Relaxed crystal structures

IrIn2 (Fddd), relaxed in PBE:
{"group": "Fddd", "origin": 2, "cell": {"a": 5.417, "b": 9.943, "c": 18.279}, "sites": [["Ir", "16g", 0.125, 0.125, 0.256], ["In", "16f", 0.125, 0.2807, 0.125], ["In", "16g", 0.125, 0.125, 0.5395]]}

CoIn2 (Fddd), relaxed in PBE:
{"group": "Fddd", "origin": 2, "cell": {"a": 5.257, "b": 9.538, "c": 17.891}, "sites": [["Co", "16g", 0.125, 0.125, 0.2535], ["In", "16f", 0.125, 0.2833, 0.125], ["In", "16g", 0.125, 0.125, 0.5354]]}

CoIn2 (Fddd), no spin, relaxed in PBE:
{"group": "Fddd", "origin": 2, "cell": {"a": 5.248, "b": 9.536, "c": 17.866}, "sites": [["Co", "16g", 0.125, 0.125, 0.2536], ["In", "16f", 0.125, 0.2831, 0.125], ["In", "16g", 0.125, 0.125, 0.5351]]}

Zr2Ni (Fddd), relaxed in PBE:
{"group": "Fddd", "origin": 2, "cell": {"a": 5.18, "b": 9.011, "c": 19.003}, "sites": [["Ni", "16g", 0.125, 0.125, 0.2496], ["Zr", "16f", 0.125, 0.2928, 0.125], ["Zr", "16g", 0.125, 0.125, 0.5451]]}

Hf2Ni (Fddd), relaxed in PBE:
{"group": "Fddd", "origin": 2, "cell": {"a": 5.149, "b": 8.973, "c": 18.713}, "sites": [["Ni", "16g", 0.125, 0.125, 0.2498], ["Hf", "16f", 0.125, 0.2919, 0.125], ["Hf", "16g", 0.125, 0.125, 0.5454]]}

Hf2Co (Fddd), no spin, relaxed in PBE:
{"group": "Fddd", "origin": 2, "cell": {"a": 5.232, "b": 9.462, "c": 17.476}, "sites": [["Co", "16g", 0.125, 0.125, 0.2491], ["Hf", "16f", 0.125, 0.2882, 0.125], ["Hf", "16g", 0.125, 0.125, 0.538]]}

Ta2Ni (Fddd), relaxed in PBE:
{"group": "Fddd", "origin": 2, "cell": {"a": 5.042, "b": 8.454, "c": 17.74}, "sites": [["Ni", "16g", 0.125, 0.125, 0.2487], ["Ta", "16f", 0.125, 0.2975, 0.125], ["Ta", "16g", 0.125, 0.125, 0.5458]]}

Ti2Ni (Fddd), relaxed in PBE:
{"group": "Fddd", "origin": 2, "cell": {"a": 4.648, "b": 8.569, "c": 18.063}, "sites": [["Ni", "16g", 0.125, 0.125, 0.2508], ["Ti", "16f", 0.125, 0.2897, 0.125], ["Ti", "16g", 0.125, 0.125, 0.5493]]}

TiTaNi (Fddd), relaxed in PBE:
{"group": "Fddd", "origin": 2, "cell": {"a": 4.844, "b": 8.45, "c": 17.98}, "sites": [["Ni", "16g", 0.125, 0.125, 0.2493], ["Ta", "16f", 0.125, 0.2953, 0.125], ["Ti", "16g", 0.125, 0.125, 0.5477]]}

TiTaCo (Fddd), relaxed in PBE:
{"group": "Fddd", "origin": 2, "cell": {"a": 4.84, "b": 8.701, "c": 17.329}, "sites": [["Co", "16g", 0.125, 0.125, 0.2486], ["Ta", "16f", 0.125, 0.2929, 0.125], ["Ti", "16g", 0.125, 0.125, 0.5443]]}

CrSn2 (C2/c), relaxed in PBE:
{"group": "C2/c", "cell": {"a": 9.618, "b": 5.514, "c": 10.417, "beta": 116.78}, "sites": [["Cr", "8f", 0.1175, 0.1115, 0.0049], ["Sn", "8f", 0.0846, 0.386, 0.416], ["Sn", "8f", 0.1682, 0.1269, 0.7572]]}

CrSn2 (C2/c), no spin, relaxed in PBE:
{"group": "C2/c", "cell": {"a": 9.378, "b": 5.434, "c": 10.327, "beta": 116.79}, "sites": [["Cr", "8f", 0.1116, 0.1089, 0.0044], ["Sn", "8f", 0.0845, 0.3853, 0.4123], ["Sn", "8f", 0.1676, 0.1283, 0.7582]]}

Ta2Fe (Fddd), relaxed in PBE:
{"group": "Fddd", "origin": 2, "cell": {"a": 4.989, "b": 8.732, "c": 17.394}, "sites": [["Fe", "16g", 0.125, 0.125, 0.2465], ["Ta", "16f", 0.125, 0.2943, 0.125], ["Ta", "16g", 0.125, 0.125, 0.5434]]}

HfTaCo (Fddd), relaxed in PBE:
{"group": "Fddd", "origin": 2, "cell": {"a": 5.112, "b": 8.91, "c": 17.497}, "sites": [["Co", "16g", 0.125, 0.125, 0.2479], ["Ta", "16f", 0.125, 0.2943, 0.125], ["Hf", "16g", 0.125, 0.125, 0.5423]]}

ZrNbCo (Fddd), relaxed in PBE:
{"group": "Fddd", "origin": 2, "cell": {"a": 5.09, "b": 8.939, "c": 17.752}, "sites": [["Co", "16g", 0.125, 0.125, 0.2477], ["Nb", "16f", 0.125, 0.2948, 0.125], ["Zr", "16g", 0.125, 0.125, 0.5431]]}

TiTaCo (Fddd), relaxed in PBE:
{"group": "Fddd", "origin": 2, "cell": {"a": 4.933, "b": 8.665, "c": 17.077}, "sites": [["Co", "16g", 0.125, 0.125, 0.2497], ["Ti", "16f", 0.125, 0.293, 0.125], ["Ta", "16g", 0.125, 0.125, 0.5443]]}
